Relaxed structures from a DFT study of interstitial H near the interface of SiO2 on Si0.75Ge0.25(001) strained to Si

They can include metastable forms and reference structures, such as a clean host or a free molecule. Learned potentials proposed many of the starting structures, and made any amorphous part.

A periodic cell (Ge20H7O69Si113, charge -1), relaxed in r2SCAN:
209
Lattice="10.8886 0 0 0 10.8886 0 0.5327 0.1803 30.2467" pbc="T T T"
O 2.788 8.235 0.142
O 8.351 2.693 0.212
Si 1.702 7.037 0.498
Si 4.402 4.096 0.644
Si 9.026 9.029 0.642
Si 1.238 1.242 0.707
Si 3.912 9.327 0.666
Si 7.288 1.55 0.759
Si 9.447 3.788 0.815
Si 7.343 7.359 0.757
Si 10.477 7.426 1.34
Si 2.848 5.438 1.852
Si 8.316 5.535 1.919
Si 2.828 0.072 1.976
Si 5.693 2.741 2.037
Si 5.525 8.204 1.974
Si 8.338 10.818 2.063
Si 0.052 2.623 2.159
H 0.704 8.799 2.616
Si 4.214 1.428 3.318
Si 1.509 4.089 3.29
Si 4.189 6.789 3.301
Si 6.984 4.159 3.357
Si 9.598 6.815 3.378
Si 6.858 9.563 3.389
Si 9.621 1.282 3.499
Si 1.592 9.649 3.482
Si 2.875 2.795 4.707
Si 8.305 2.771 4.745
Ge 0.118 5.443 4.705
Ge 5.542 5.45 4.743
Si 2.909 8.179 4.727
Si 8.296 8.226 4.732
Ge 5.515 0.038 4.772
Ge 0.124 10.873 4.876
Ge 1.5 6.849 6.127
Ge 6.939 6.864 6.148
Ge 1.52 1.446 6.172
Ge 6.93 1.437 6.161
Si 4.185 4.112 6.163
Si 9.658 4.086 6.15
Si 4.186 9.528 6.17
Si 9.603 9.517 6.207
Si 5.546 2.781 7.543
Si 2.851 5.473 7.541
Si 8.306 5.452 7.509
Si 10.99 8.178 7.537
Si 2.848 10.903 7.535
Si 11.007 2.774 7.562
Si 5.554 8.214 7.55
Si 8.289 10.928 7.551
Si 4.187 1.408 8.875
Si 9.633 1.41 8.919
Si 1.508 4.102 8.905
Si 6.949 4.109 8.893
Si 9.643 6.813 8.884
Si 4.191 6.857 8.912
Si 1.476 9.538 8.885
Si 6.926 9.563 8.905
Si 8.297 8.186 10.228
Si 2.88 2.765 10.273
Si 8.297 2.78 10.298
Ge 10.998 5.434 10.279
Ge 5.566 5.462 10.285
Si 2.844 8.227 10.281
Ge 5.524 10.934 10.274
Ge 10.991 10.889 10.291
Si 9.597 9.5 11.649
Ge 1.53 1.396 11.681
Ge 6.888 1.444 11.706
Si 4.216 4.094 11.697
Si 9.651 4.095 11.714
Ge 1.507 6.821 11.683
Ge 6.969 6.855 11.697
Si 4.162 9.594 11.688
Si 10.932 8.132 13.017
Si 5.552 8.261 13.001
Si 8.222 10.849 12.989
Si 11.036 2.745 13.053
Si 2.908 5.457 13.073
Si 8.329 5.46 13.104
Si 2.854 10.931 13.14
Si 5.531 2.808 13.168
Si 9.605 1.312 14.254
Si 1.417 9.457 14.323
Si 1.553 4.081 14.416
Si 4.265 6.911 14.378
Si 6.877 9.553 14.432
Si 6.972 4.16 14.509
Si 9.642 6.828 14.507
Si 4.178 1.445 14.57
Si 10.894 10.776 15.591
Si 8.372 2.675 15.705
Si 2.803 8.183 15.707
Ge 11.087 5.437 15.823
Si 8.268 8.247 15.812
Ge 5.765 5.763 15.851
Ge 5.575 10.94 15.912
Si 3.02 2.997 15.958
O 1.069 0.914 16.306
Si 10.072 3.643 16.987
Si 4.204 4.627 17.093
Si 1.812 6.599 17.127
Si 3.955 9.632 17.105
Si 9.415 9.784 17.102
Si 7.297 1.186 17.154
Si 0.802 2.03 17.45
O 2.31 2.647 17.462
Ge 6.937 7.206 17.507
O 3.025 5.631 17.663
O 8.367 10.932 17.663
H 3.027 10.555 17.816
H 9.646 4.008 18.35
O 5.015 4.009 18.366
O 1.106 7.246 18.445
O 9.993 8.999 18.428
O 6.802 2.039 18.457
Si 5.341 8.588 18.621
O 11.184 1.224 18.764
Si 6.323 3.438 19.114
O 7.551 4.506 19.154
O 9.594 6.451 19.203
Si 10.635 7.706 19.177
Si 8.011 6.06 19.387
O 5.933 9.887 19.463
O 4.771 7.559 19.779
Si 10.919 1.275 20.354
O 5.859 3.141 20.618
O 9.334 1.226 20.743
O 11.054 8.175 20.668
O 0.677 2.656 20.857
O 4.643 0.828 21.018
O 7.749 6.356 20.977
Si 5.638 10.447 20.959
O 0.703 10.821 20.982
O 3.264 3.024 21.209
Si 4.576 7.702 21.387
Si 4.713 2.386 21.463
O 1.589 5.013 21.627
Si 10.939 9.477 21.621
O 7.039 10.938 21.571
O 3.049 7.306 21.735
Si 1.786 3.392 21.766
O 4.939 9.236 21.79
Si 8.595 0.286 21.853
O 9.354 9.745 21.857
O 5.535 6.71 22.219
Si 7.03 6.137 22.421
Si 2.332 6.111 22.559
O 7.001 4.573 22.867
O 5.192 2.572 23
O 0.791 9.204 23.02
O 8.731 0.972 23.299
O 1.525 2.838 23.255
O 3.475 5.277 23.343
O 7.736 6.984 23.606
O 1.34 6.732 23.665
Si 6.207 3.528 23.834
H 1.987 3.221 24.009
Si 0.676 8.106 24.2
O 10.028 7.801 24.505
Si 8.055 1.199 24.745
O 7.191 2.568 24.677
O 5.356 4.41 24.89
Si 3.906 5.111 24.884
Si 8.6 7.245 24.953
O 7.134 10.796 25.133
O 2.762 4.119 25.475
O 1.389 8.658 25.519
O 3.974 6.548 25.602
O 9.264 1.402 25.79
O 8.764 5.841 25.752
O 7.95 8.385 25.909
O 5.424 8.788 25.93
Si 6.848 9.552 26.152
H 2.824 10.633 26.158
O 0.769 2.565 26.273
Si 4.525 7.642 26.671
Si 2.145 9.457 26.71
Si 2.015 3.474 26.763
Si 10.169 2.215 26.851
O 9.429 3.628 27.168
Si 9.005 5.199 27.227
O 3.256 8.418 27.311
O 3.108 2.578 27.537
O 5.267 4.14 27.643
O 6.875 10.185 27.644
O 1.512 4.679 27.672
O 5.408 6.812 27.754
O 1.072 9.945 27.819
O 5.357 1.454 28.007
O 7.607 5.318 28.022
O 10.196 6.049 27.951
O 10.381 1.216 28.11
Si 4.534 2.82 28.259
Si 6.027 5.419 28.324
Si 6.146 0.238 28.747
Si 0.626 5.496 28.748
Si 10.974 10.761 28.82
O 1.688 6.587 29.299
O 9.791 9.78 29.33
H 7.541 7.279 29.583
O 5.106 10.209 29.578
O 7.243 0.934 29.693
O 4.333 3.152 29.832
O 10.96 4.442 29.833
H 2.294 2.297 29.902
O 5.782 5.323 29.925
O 0.874 0.288 30.165

A periodic cell (Ge20H7O69Si113, charge +1), relaxed in r2SCAN:
209
Lattice="10.8886 0 0 0 10.8886 0 0.5327 0.1803 30.2467" pbc="T T T"
O 8.35 2.717 0.229
O 2.793 8.255 0.18
Si 1.261 1.408 0.596
Si 4.407 4.12 0.607
Si 1.667 7.107 0.577
Si 3.983 9.32 0.579
Si 7.267 1.58 0.74
Si 7.436 7.385 0.736
Si 9.116 9.121 0.723
Si 9.445 3.798 0.831
Si 3.042 0.319 1.704
Si 2.814 5.417 1.824
Si 0.044 8.156 1.92
Si 5.577 8.207 1.944
Si 5.724 2.819 2.028
Si 8.308 5.537 1.954
Si 8.284 10.858 2.085
Si 0.047 2.617 2.179
H 2.067 10.496 2.747
Si 4.202 6.766 3.245
Si 4.28 1.486 3.33
Si 1.498 4.088 3.306
Si 7.013 4.175 3.406
Si 9.674 6.795 3.391
Si 6.849 9.558 3.401
Si 9.61 1.274 3.507
Si 1.242 9.328 3.538
Si 2.867 2.781 4.702
Ge 5.527 5.45 4.748
Si 2.895 8.132 4.691
Si 8.277 8.19 4.717
Si 8.314 2.758 4.777
Ge 0.13 5.405 4.762
Ge 5.506 10.914 4.782
Ge 10.944 10.836 4.914
Si 4.149 9.517 6.149
Ge 1.531 1.399 6.154
Ge 6.923 1.418 6.176
Si 4.182 4.084 6.163
Si 9.657 4.056 6.187
Ge 1.511 6.818 6.155
Ge 6.933 6.841 6.155
Si 9.556 9.464 6.239
Si 8.296 5.429 7.527
Si 5.535 8.199 7.535
Si 2.837 10.876 7.546
Si 11.011 2.724 7.562
Si 5.54 2.762 7.553
Si 2.862 5.441 7.56
Si 10.989 8.154 7.552
Si 8.259 10.894 7.575
Si 4.181 1.385 8.881
Si 9.631 1.371 8.926
Si 1.503 4.065 8.908
Si 6.941 4.086 8.907
Si 4.196 6.834 8.919
Si 9.64 6.785 8.897
Si 1.467 9.517 8.9
Si 6.893 9.536 8.918
Si 8.284 8.162 10.231
Si 2.875 2.739 10.283
Si 8.292 2.749 10.3
Ge 5.566 5.442 10.3
Ge 10.994 5.4 10.285
Si 2.841 8.201 10.285
Ge 5.509 10.913 10.29
Ge 10.985 10.862 10.309
Ge 1.526 1.372 11.692
Ge 6.885 1.419 11.712
Si 4.212 4.07 11.704
Si 9.646 4.062 11.718
Ge 1.506 6.791 11.683
Ge 6.968 6.831 11.71
Si 9.586 9.472 11.656
Si 4.152 9.566 11.699
Si 10.929 8.102 13.016
Si 5.548 8.237 13.009
Si 8.214 10.824 12.995
Si 11.031 2.718 13.061
Si 2.904 5.433 13.078
Si 8.327 5.431 13.109
Si 2.848 10.904 13.149
Si 5.532 2.785 13.171
Si 9.596 1.287 14.26
Si 1.411 9.428 14.325
Si 1.548 4.059 14.418
Si 4.262 6.885 14.383
Si 6.873 9.529 14.439
Si 6.97 4.136 14.518
Si 9.642 6.8 14.51
Si 4.18 1.42 14.569
Si 10.891 10.752 15.595
Si 8.369 2.652 15.713
Si 2.801 8.16 15.709
Ge 11.084 5.411 15.83
Si 8.271 8.224 15.811
Ge 5.766 5.744 15.854
Ge 5.572 10.919 15.915
Si 3.024 2.976 15.951
O 1.073 0.9 16.282
Si 10.074 3.614 16.994
Si 4.204 4.604 17.094
Si 1.81 6.578 17.133
Si 3.949 9.615 17.105
Si 9.416 9.76 17.11
Si 7.292 1.163 17.164
Si 0.811 2.002 17.444
O 2.318 2.623 17.449
Ge 6.938 7.186 17.504
O 3.022 5.607 17.657
O 8.363 10.906 17.658
H 3.016 10.541 17.803
O 5.012 3.979 18.359
H 9.646 3.98 18.355
O 1.105 7.226 18.445
O 9.989 8.971 18.429
O 6.795 2.012 18.463
Si 5.342 8.573 18.617
O 11.209 1.189 18.754
Si 6.317 3.413 19.119
O 7.545 4.48 19.143
O 9.593 6.419 19.187
Si 10.63 7.678 19.18
Si 8.012 6.031 19.378
O 5.939 9.866 19.457
O 4.767 7.536 19.761
Si 10.927 1.235 20.343
O 5.849 3.129 20.623
O 9.336 1.178 20.698
O 11.036 8.14 20.674
O 0.674 2.612 20.868
O 4.655 0.803 21.019
O 7.747 6.337 20.964
Si 5.645 10.421 20.958
O 0.71 10.782 20.974
O 3.259 2.982 21.242
Si 4.569 7.679 21.369
Si 4.717 2.357 21.473
O 1.589 4.979 21.612
Si 10.941 9.448 21.623
O 7.046 10.903 21.579
O 3.042 7.279 21.715
Si 8.602 0.27 21.835
Si 1.776 3.358 21.775
O 4.939 9.208 21.779
O 9.363 9.73 21.887
O 5.523 6.68 22.199
Si 7.02 6.118 22.4
Si 2.335 6.078 22.534
O 6.999 4.56 22.864
O 5.211 2.539 23.009
O 0.802 9.169 23.018
O 8.754 1.014 23.257
O 1.499 2.841 23.279
O 3.481 5.247 23.326
O 7.712 6.974 23.592
O 1.355 6.69 23.659
Si 6.213 3.515 23.831
H 1.965 3.245 24.017
Si 0.678 8.058 24.178
O 10.033 7.737 24.481
Si 8.105 1.23 24.709
O 7.213 2.58 24.691
O 5.352 4.386 24.896
Si 3.932 5.143 24.861
Si 8.593 7.219 24.921
O 7.211 10.808 25.109
O 2.76 4.242 25.544
O 4.057 6.605 25.529
O 1.366 8.601 25.522
O 9.33 1.444 25.749
O 8.725 5.815 25.741
O 7.973 8.368 25.893
O 5.458 8.857 25.944
Si 6.913 9.57 26.116
H 2.826 10.605 26.058
O 0.77 2.711 26.371
Si 4.56 7.683 26.627
Si 2.157 9.441 26.647
Si 2.046 3.586 26.829
Si 10.17 2.251 26.855
O 9.372 3.621 27.223
Si 8.977 5.198 27.212
O 3.272 8.421 27.283
O 3.127 2.628 27.556
O 5.304 4.156 27.648
O 6.985 10.214 27.614
O 5.414 6.845 27.737
O 1.64 4.785 27.83
O 1.115 9.965 27.779
O 10.189 6.045 27.917
O 5.377 1.449 27.959
O 10.38 1.215 28.098
O 7.616 5.37 28.067
Si 4.577 2.825 28.23
Si 6.03 5.46 28.307
Si 6.193 0.242 28.676
Si 0.589 5.558 28.773
Si 11.049 10.79 28.781
O 9.937 9.781 29.411
O 1.395 6.774 29.483
O 5.16 10.162 29.48
H 7.682 7.33 29.551
O 7.228 0.953 29.691
H 2.184 2.577 29.834
O 4.422 3.106 29.831
O 10.933 4.516 29.877
O 5.75 5.386 29.915
O 1.004 0.37 30.089

A periodic cell (Ge20H7O69Si113, charge +1), relaxed in r2SCAN:
209
Lattice="10.8886 0 0 0 10.8886 0 0.5327 0.1803 30.2467" pbc="T T T"
O 8.332 2.707 0.225
O 2.768 8.24 0.187
Si 1.68 7.061 0.54
Si 4.397 4.102 0.608
Si 9.018 9.085 0.628
Si 3.933 9.332 0.631
Si 1.237 1.268 0.677
Si 7.259 1.559 0.736
Si 7.363 7.35 0.706
Si 9.437 3.785 0.812
Si 2.821 5.407 1.833
Si 10.774 7.992 1.762
Si 2.874 0.123 1.929
Si 8.289 5.525 1.935
Si 5.555 8.207 1.944
Si 5.698 2.78 2.026
Si 8.297 10.831 2.069
Si 0.046 2.622 2.156
H 0.601 9.238 2.455
Si 4.204 6.764 3.249
Si 4.243 1.452 3.329
Si 1.496 4.079 3.305
Si 6.999 4.15 3.388
Si 9.637 6.785 3.404
Si 6.844 9.559 3.392
Si 9.623 1.274 3.489
Si 1.693 9.775 3.54
Si 2.879 2.789 4.709
Ge 5.54 5.449 4.742
Si 2.901 8.132 4.688
Si 8.274 8.213 4.718
Ge 5.513 0.037 4.782
Si 8.316 2.75 4.763
Ge 0.137 5.411 4.753
Ge 0.111 10.882 4.9
Ge 1.512 6.835 6.144
Ge 1.54 1.446 6.186
Ge 6.934 1.42 6.175
Si 4.193 4.095 6.163
Si 9.656 4.061 6.174
Ge 6.94 6.849 6.152
Si 4.167 9.521 6.152
Si 9.607 9.479 6.203
Si 8.302 5.436 7.521
Si 2.869 5.459 7.548
Si 5.547 8.205 7.54
Si 10.999 8.164 7.549
Si 2.847 10.886 7.544
Si 5.549 2.767 7.551
Si 11.01 2.756 7.578
Si 8.293 10.9 7.551
Si 4.191 1.392 8.88
Si 9.638 1.382 8.925
Si 1.515 4.09 8.911
Si 6.948 4.094 8.904
Si 4.202 6.844 8.918
Si 9.647 6.794 8.89
Si 1.477 9.527 8.898
Si 6.918 9.549 8.904
Si 8.294 8.171 10.227
Si 2.883 2.75 10.278
Si 8.298 2.758 10.3
Ge 5.572 5.449 10.297
Ge 11.003 5.418 10.287
Si 2.849 8.213 10.285
Ge 5.527 10.922 10.281
Ge 10.995 10.873 10.306
Ge 1.534 1.384 11.689
Ge 6.891 1.429 11.713
Si 4.218 4.079 11.702
Si 9.654 4.073 11.715
Ge 1.513 6.806 11.687
Ge 6.975 6.842 11.705
Si 9.594 9.482 11.652
Si 4.165 9.578 11.692
Si 10.934 8.115 13.017
Si 5.555 8.246 13.006
Si 8.222 10.833 12.993
Si 11.038 2.729 13.059
Si 2.91 5.442 13.077
Si 8.333 5.441 13.106
Si 2.858 10.916 13.144
Si 5.535 2.794 13.171
Si 9.604 1.297 14.257
Si 1.419 9.441 14.323
Si 1.554 4.067 14.418
Si 4.268 6.895 14.381
Si 6.879 9.538 14.437
Si 6.975 4.146 14.514
Si 9.646 6.81 14.508
Si 4.183 1.431 14.57
Si 10.896 10.762 15.594
Si 8.374 2.661 15.709
Si 2.805 8.169 15.706
Ge 11.089 5.421 15.827
Si 8.273 8.232 15.811
Ge 5.769 5.752 15.853
Ge 5.578 10.927 15.913
Si 3.024 2.983 15.957
O 1.073 0.91 16.287
Si 10.076 3.627 16.991
Si 4.207 4.613 17.094
Si 1.814 6.588 17.13
Si 3.953 9.624 17.101
Si 9.42 9.769 17.108
Si 7.297 1.173 17.16
Si 0.808 2.012 17.449
O 2.316 2.632 17.454
Ge 6.939 7.195 17.506
O 3.026 5.618 17.655
O 8.367 10.916 17.655
H 3.019 10.552 17.797
O 5.017 3.991 18.359
H 9.643 3.996 18.35
O 1.107 7.234 18.443
O 9.993 8.981 18.427
O 6.801 2.023 18.459
Si 5.34 8.582 18.619
O 11.194 1.198 18.755
Si 6.321 3.423 19.118
O 7.549 4.49 19.146
O 9.595 6.432 19.19
Si 10.634 7.688 19.179
Si 8.014 6.041 19.381
O 5.934 9.877 19.457
O 4.76 7.547 19.762
Si 10.92 1.25 20.347
O 5.852 3.134 20.62
O 9.332 1.198 20.72
O 11.045 8.153 20.672
O 0.673 2.631 20.854
O 4.646 0.815 21.018
O 7.745 6.349 20.966
Si 5.638 10.433 20.957
O 0.703 10.798 20.978
O 3.259 3.004 21.229
Si 4.564 7.689 21.37
Si 4.712 2.37 21.467
O 1.58 4.995 21.615
Si 10.936 9.46 21.621
O 7.038 10.917 21.577
O 3.037 7.293 21.721
Si 8.595 0.273 21.842
Si 1.774 3.373 21.765
O 4.934 9.218 21.78
O 9.354 9.732 21.871
O 5.518 6.688 22.197
Si 7.016 6.128 22.401
Si 2.325 6.093 22.539
O 6.999 4.569 22.865
O 5.201 2.555 23.004
O 0.787 9.184 23.023
O 8.738 0.984 23.281
O 1.499 2.84 23.263
O 3.471 5.258 23.326
O 7.705 6.987 23.592
O 1.347 6.708 23.665
Si 6.209 3.523 23.828
H 1.973 3.23 24.004
Si 0.667 8.075 24.187
O 10.022 7.754 24.496
Si 8.075 1.216 24.725
O 7.202 2.579 24.686
O 5.351 4.399 24.891
Si 3.917 5.128 24.86
Si 8.58 7.232 24.926
O 7.164 10.809 25.135
O 2.759 4.19 25.515
O 1.354 8.624 25.529
O 4.008 6.579 25.557
O 8.713 5.822 25.737
O 9.291 1.419 25.775
O 7.95 8.374 25.901
O 5.427 8.826 25.93
Si 6.87 9.558 26.129
H 2.822 10.614 26.091
O 0.751 2.671 26.333
Si 4.53 7.665 26.636
Si 2.146 9.448 26.667
Si 2.024 3.549 26.796
Si 10.156 2.239 26.852
O 9.376 3.622 27.208
Si 8.959 5.193 27.203
O 3.252 8.416 27.298
O 3.093 2.606 27.557
O 5.263 4.148 27.643
O 6.905 10.18 27.639
O 5.392 6.834 27.745
O 1.597 4.762 27.768
O 1.109 9.97 27.808
O 10.161 6.044 27.925
O 5.353 1.45 27.975
O 7.59 5.343 28.047
O 10.383 1.227 28.112
Si 4.539 2.819 28.236
Si 6.006 5.441 28.302
Si 6.144 0.235 28.703
Si 0.575 5.528 28.741
Si 11.004 10.776 28.788
O 9.844 9.762 29.326
O 1.421 6.723 29.445
H 7.594 7.283 29.528
O 5.096 10.202 29.538
O 7.218 0.93 29.69
O 4.373 3.118 29.829
H 2.284 2.33 29.874
O 10.929 4.487 29.852
O 5.747 5.362 29.914
O 0.881 0.29 30.166

A periodic cell (Ge20H7O69Si113, charge +1), relaxed in r2SCAN:
209
Lattice="10.8886 0 0 0 10.8886 0 0.5327 0.1803 30.2467" pbc="T T T"
O 2.825 8.191 0.139
O 8.332 2.707 0.23
Si 4.424 4.05 0.569
Si 1.663 7.096 0.56
Si 3.938 9.325 0.59
Si 1.297 1.3 0.697
Si 7.255 1.558 0.728
Si 7.511 7.375 0.693
Si 9.18 9.111 0.716
Si 9.45 3.775 0.811
Si 2.792 5.334 1.746
Si 5.641 8.219 1.848
Si 8.333 5.525 1.942
Si 2.843 0.05 1.952
Si 5.698 2.759 2.036
Si 0.109 8.19 1.954
Si 8.293 10.841 2.067
Si 0.04 2.604 2.168
Si 4.421 6.55 2.996
Si 4.22 1.412 3.313
Si 1.5 4.064 3.308
Si 1.416 9.621 3.311
Si 7.017 4.144 3.376
Si 9.697 6.811 3.36
Si 6.857 9.541 3.39
Si 9.588 1.289 3.504
H 3.484 7.548 3.807
Si 2.872 2.76 4.699
Ge 0.128 5.41 4.738
Si 8.3 8.193 4.699
Ge 5.516 0.031 4.764
Si 8.304 2.761 4.776
Ge 5.565 5.421 4.754
Si 2.632 8.41 4.898
Ge 0.088 10.857 4.852
Ge 6.94 6.867 6.14
Ge 1.506 1.419 6.152
Ge 6.919 1.421 6.174
Si 4.168 4.084 6.15
Si 9.65 4.071 6.176
Ge 1.465 6.808 6.187
Si 9.59 9.489 6.194
Si 4.182 9.577 6.201
Si 5.533 2.772 7.548
Si 8.287 5.443 7.519
Si 5.537 8.199 7.546
Si 11 2.744 7.562
Si 2.867 5.453 7.558
Si 10.96 8.176 7.569
Si 2.818 10.921 7.567
Si 8.277 10.901 7.551
Si 4.175 1.413 8.894
Si 9.626 1.382 8.921
Si 1.498 4.082 8.905
Si 6.936 4.095 8.9
Si 4.194 6.842 8.925
Si 9.619 6.797 8.904
Si 1.463 9.528 8.903
Si 6.905 9.552 8.906
Si 8.273 8.176 10.238
Si 2.865 2.76 10.29
Si 8.286 2.757 10.296
Ge 5.564 5.447 10.3
Ge 10.987 5.415 10.283
Si 2.836 8.211 10.287
Ge 5.51 10.925 10.28
Ge 10.979 10.875 10.309
Ge 1.518 1.385 11.693
Ge 6.878 1.43 11.711
Si 4.206 4.084 11.709
Si 9.64 4.071 11.713
Ge 1.498 6.804 11.683
Ge 6.959 6.841 11.712
Si 9.58 9.485 11.657
Si 4.151 9.579 11.693
Si 10.921 8.113 13.016
Si 5.539 8.247 13.008
Si 8.206 10.835 12.995
Si 11.022 2.729 13.06
Si 2.896 5.446 13.08
Si 8.321 5.44 13.107
Si 2.844 10.915 13.144
Si 5.524 2.793 13.172
Si 9.588 1.297 14.26
Si 1.405 9.439 14.322
Si 1.54 4.067 14.417
Si 4.253 6.897 14.383
Si 6.866 9.537 14.438
Si 6.963 4.144 14.515
Si 9.635 6.808 14.508
Si 4.172 1.428 14.569
Si 10.883 10.76 15.592
Si 8.361 2.661 15.713
Si 2.791 8.17 15.708
Ge 11.076 5.418 15.828
Ge 5.757 5.75 15.849
Si 8.262 8.23 15.809
Ge 5.564 10.925 15.914
Si 3.013 2.982 15.952
O 1.063 0.909 16.28
Si 10.066 3.623 16.995
Si 4.196 4.61 17.09
Si 1.803 6.585 17.127
Si 3.941 9.622 17.104
Si 9.409 9.766 17.108
Si 7.284 1.168 17.161
Si 0.8 2.008 17.445
O 2.307 2.63 17.449
Ge 6.93 7.189 17.501
O 3.015 5.615 17.651
O 8.355 10.912 17.654
H 3.009 10.55 17.803
O 5.004 3.986 18.354
H 9.639 3.988 18.357
O 1.096 7.231 18.439
O 9.981 8.976 18.426
O 6.785 2.016 18.459
Si 5.33 8.573 18.613
O 11.189 1.192 18.749
Si 6.306 3.416 19.116
O 7.536 4.482 19.141
O 9.584 6.422 19.179
Si 10.622 7.68 19.175
Si 8.004 6.033 19.375
O 5.93 9.863 19.453
O 4.753 7.534 19.752
Si 10.914 1.234 20.341
O 5.835 3.128 20.617
O 9.324 1.176 20.705
O 11.031 8.138 20.669
O 0.663 2.611 20.861
O 4.646 0.799 21.014
O 7.74 6.341 20.959
Si 5.634 10.415 20.955
O 0.7 10.781 20.965
O 3.248 2.975 21.238
Si 4.556 7.672 21.362
Si 4.706 2.353 21.469
O 1.578 4.974 21.606
Si 10.934 9.446 21.617
O 7.035 10.893 21.575
O 3.03 7.273 21.708
Si 8.591 0.26 21.837
Si 1.765 3.354 21.771
O 4.927 9.201 21.773
O 9.356 9.722 21.879
O 5.511 6.67 22.186
Si 7.01 6.114 22.394
Si 2.321 6.074 22.529
O 6.997 4.554 22.852
O 5.205 2.535 23.002
O 0.799 9.17 23.011
O 8.734 0.989 23.265
O 1.484 2.835 23.273
O 3.466 5.242 23.32
O 7.694 6.973 23.587
O 1.34 6.687 23.651
Si 6.209 3.51 23.822
H 1.953 3.232 24.014
Si 0.666 8.057 24.171
O 10.017 7.745 24.461
Si 8.089 1.218 24.717
O 7.204 2.573 24.685
O 5.35 4.389 24.879
Si 3.922 5.131 24.854
Si 8.583 7.218 24.912
O 7.194 10.805 25.14
O 2.761 4.212 25.53
O 4.034 6.588 25.531
O 1.35 8.595 25.517
O 9.321 1.436 25.744
O 8.728 5.811 25.723
O 7.965 8.359 25.893
O 5.446 8.832 25.93
H 2.831 10.592 26.024
Si 6.894 9.551 26.129
O 0.759 2.705 26.363
Si 4.542 7.668 26.624
Si 2.153 9.442 26.63
Si 10.16 2.246 26.849
Si 2.039 3.574 26.821
O 9.359 3.615 27.208
Si 8.967 5.191 27.195
O 3.259 8.418 27.274
O 3.11 2.612 27.557
O 5.286 4.146 27.614
O 6.942 10.159 27.643
O 5.391 6.832 27.74
O 1.638 4.79 27.805
O 1.12 9.987 27.758
O 5.387 1.429 27.883
O 10.175 6.034 27.91
O 7.6 5.364 28.036
O 10.364 1.216 28.094
Si 4.583 2.796 28.185
Si 6.015 5.441 28.287
Si 6.16 0.236 28.672
Si 0.578 5.54 28.757
Si 11.052 10.798 28.77
O 9.95 9.774 29.397
O 1.366 6.756 29.487
H 7.754 7.309 29.51
O 5.091 10.227 29.509
O 7.208 0.956 29.669
O 4.482 3.039 29.79
O 10.931 4.471 29.841
O 5.756 5.344 29.9
H 2.367 2.463 30
O 0.996 0.372 30.078
